Relaxed structures from a DFT study of these cases:
- Sn in place of one Ru atom 1.3 Å below the Al-terminated RuAl(100) surface
- Sn in place of one Ru atom 4.3 Å below the Al-terminated RuAl(100) surface

They can include metastable forms, forms that only their symmetry keeps from distorting, and reference structures, such as a clean host or a free molecule. Many lattices were held, and may come from another functional. Learned potentials proposed many of the starting structures, and made any amorphous part.

A slab (40 Al, 31 Ru and 1 Sn atoms), relaxed in rev-vdW-DF2 with the first 24 atoms held:
72
Lattice="8.4615 0 0 0 8.4615 0 0 0 25.5" pbc="T T F"
Al 0 0 5.5
Al 4.231 0 5.5
Al 2.115 2.115 5.5
Al 6.346 2.115 5.5
Al 0 4.231 5.5
Al 4.231 4.231 5.5
Al 2.115 6.346 5.5
Al 6.346 6.346 5.5
Ru 2.115 0 6.996
Ru 6.346 0 6.996
Ru 0 2.115 6.996
Ru 4.231 2.115 6.996
Ru 2.115 4.231 6.996
Ru 6.346 4.231 6.996
Ru 0 6.346 6.996
Ru 4.231 6.346 6.996
Al 0 0 8.492
Al 4.231 0 8.492
Al 2.115 2.115 8.492
Al 6.346 2.115 8.492
Al 0 4.231 8.492
Al 4.231 4.231 8.492
Al 2.115 6.346 8.492
Al 6.346 6.346 8.492
Ru 2.115 0 9.982
Ru 6.346 0 9.991
Ru 0 2.115 9.991
Ru 4.231 2.115 9.991
Ru 2.115 4.231 9.991
Ru 6.346 4.231 9.977
Ru 0 6.346 9.991
Ru 4.231 6.346 9.991
Al 0.032 0 11.473
Al 4.199 0 11.473
Al 2.115 2.084 11.473
Al 6.346 2.144 11.477
Al 4.259 4.231 11.477
Al 8.433 4.231 11.477
Al 6.346 6.318 11.477
Al 2.115 6.378 11.473
Ru 6.346 0 12.893
Ru 2.115 4.231 12.893
Ru 4.233 2.118 13
Ru 8.458 2.118 12.999
Ru 6.346 4.231 13.02
Ru 4.233 6.343 12.999
Ru 8.459 6.343 13
Ru 2.115 0 13.083
Al 4.401 0 14.362
Al 8.291 0 14.361
Al 2.115 2.286 14.361
Al 2.115 6.176 14.361
Al 6.346 2.095 14.452
Al 0.021 4.231 14.452
Al 4.209 4.231 14.452
Al 6.346 6.368 14.452
Sn 2.115 0.001 15.869
Ru 6.346 4.231 16.008
Ru 6.346 0.001 16.055
Ru 0.093 2.023 16.117
Ru 4.138 2.023 16.118
Ru 2.115 4.231 16.055
Ru 0.093 6.439 16.117
Ru 4.138 6.44 16.117
Al 6.347 2.136 17.262
Al 4.251 4.231 17.262
Al 8.441 4.231 17.262
Al 6.346 6.327 17.263
Al 4.385 0.001 17.582
Al 8.306 0 17.582
Al 2.115 2.271 17.582
Al 2.115 6.192 17.582

A slab (40 Al, 31 Ru and 1 Sn atoms), relaxed in rev-vdW-DF2 with the first 24 atoms held:
72
Lattice="8.4615 0 0 0 8.4615 0 0 0 25.5" pbc="T T F"
Al 0 0 5.5
Al 4.231 0 5.5
Al 2.115 2.115 5.5
Al 6.346 2.115 5.5
Al 0 4.231 5.5
Al 4.231 4.231 5.5
Al 2.115 6.346 5.5
Al 6.346 6.346 5.5
Ru 2.115 0 6.996
Ru 6.346 0 6.996
Ru 0 2.115 6.996
Ru 4.231 2.115 6.996
Ru 2.115 4.231 6.996
Ru 6.346 4.231 6.996
Ru 0 6.346 6.996
Ru 4.231 6.346 6.996
Al 0 0 8.492
Al 4.231 0 8.492
Al 2.115 2.115 8.492
Al 6.346 2.115 8.492
Al 0 4.231 8.492
Al 4.231 4.231 8.492
Al 2.115 6.346 8.492
Al 6.346 6.346 8.492
Ru 2.115 0 9.98
Ru 6.346 0 9.984
Ru 4.232 2.117 9.985
Ru 8.46 2.117 9.985
Ru 2.115 4.231 9.984
Ru 6.346 4.231 9.988
Ru 4.232 6.345 9.985
Ru 8.46 6.345 9.986
Al 4.236 0 11.465
Al 8.457 0.001 11.465
Al 2.115 2.121 11.465
Al 6.346 2.126 11.481
Al 4.241 4.231 11.482
Al 8.451 4.231 11.481
Al 2.115 6.341 11.465
Al 6.346 6.336 11.482
Ru 6.346 0 12.944
Ru 2.116 4.231 12.945
Ru 2.116 0 12.962
Ru 0.016 2.1 12.973
Ru 4.214 2.099 12.973
Ru 6.346 4.232 13
Ru 0.017 6.363 12.974
Ru 4.214 6.363 12.973
Al 6.346 2.096 14.43
Al 0.02 4.232 14.43
Al 4.211 4.231 14.43
Al 6.346 6.366 14.43
Al 4.249 0 14.451
Al 8.444 0.001 14.451
Al 2.115 2.133 14.451
Al 2.115 6.329 14.452
Ru 6.346 0 16.046
Ru 0.007 2.109 15.954
Ru 4.223 2.109 15.955
Ru 2.116 4.231 16.046
Ru 0.007 6.354 15.955
Ru 4.223 6.354 15.955
Ru 6.347 4.231 16.058
Al 0.103 0.001 17.27
Al 4.126 0.001 17.271
Al 2.115 2.012 17.27
Al 6.346 2.093 17.266
Al 0.023 4.231 17.266
Al 4.209 4.231 17.267
Al 6.346 6.369 17.266
Al 2.115 6.451 17.271
Sn 2.109 0.002 19.298

A slab (40 Al, 31 Ru and 1 Sn atoms), relaxed in rev-vdW-DF2 with the first 24 atoms held:
72
Lattice="8.4615 0 0 0 8.4615 0 0 0 25.5" pbc="T T F"
Al 0 0 5.5
Al 4.231 0 5.5
Al 2.115 2.115 5.5
Al 6.346 2.115 5.5
Al 0 4.231 5.5
Al 4.231 4.231 5.5
Al 2.115 6.346 5.5
Al 6.346 6.346 5.5
Ru 2.115 0 6.996
Ru 6.346 0 6.996
Ru 0 2.115 6.996
Ru 4.231 2.115 6.996
Ru 2.115 4.231 6.996
Ru 6.346 4.231 6.996
Ru 0 6.346 6.996
Ru 4.231 6.346 6.996
Al 0 0 8.492
Al 4.231 0 8.492
Al 2.115 2.115 8.492
Al 6.346 2.115 8.492
Al 0 4.231 8.492
Al 4.231 4.231 8.492
Al 2.115 6.346 8.492
Al 6.346 6.346 8.492
Ru 0 2.115 9.932
Ru 4.231 6.346 9.932
Ru 2.119 0.004 10
Ru 6.342 0.004 10
Ru 4.231 2.115 10.008
Ru 2.119 4.227 10
Ru 6.342 4.227 10
Ru 0 6.346 10.083
Al 0 0.155 11.4
Al 0 4.076 11.4
Al 2.27 6.346 11.4
Al 6.192 6.346 11.4
Al 4.231 0.01 11.522
Al 2.125 2.115 11.522
Al 6.336 2.116 11.522
Al 4.231 4.221 11.522
Ru 0 2.115 13.018
Ru 4.231 2.115 13.027
Ru 2.05 4.296 13.027
Ru 6.412 4.296 13.028
Sn 0 6.346 13.007
Ru 4.231 6.346 13.018
Ru 2.05 8.396 13.027
Ru 6.412 8.396 13.027
Al 4.231 0.005 14.502
Al 2.12 2.115 14.502
Al 6.341 2.115 14.502
Al 4.231 4.226 14.502
Al 0 0.176 14.616
Al 0 4.055 14.616
Al 2.291 6.346 14.616
Al 6.171 6.346 14.616
Ru 0 6.346 15.922
Ru 4.231 2.116 16.074
Ru 2.109 4.238 16.104
Ru 6.354 4.238 16.104
Ru 2.108 8.454 16.104
Ru 6.354 8.454 16.104
Ru 0 2.115 16.19
Ru 4.231 6.347 16.19
Al 4.231 0.02 17.36
Al 2.135 2.116 17.36
Al 6.326 2.116 17.36
Al 4.231 4.211 17.36
Al 0.001 4.279 17.365
Al 2.067 6.346 17.365
Al 6.395 6.346 17.365
Al 0 8.413 17.365
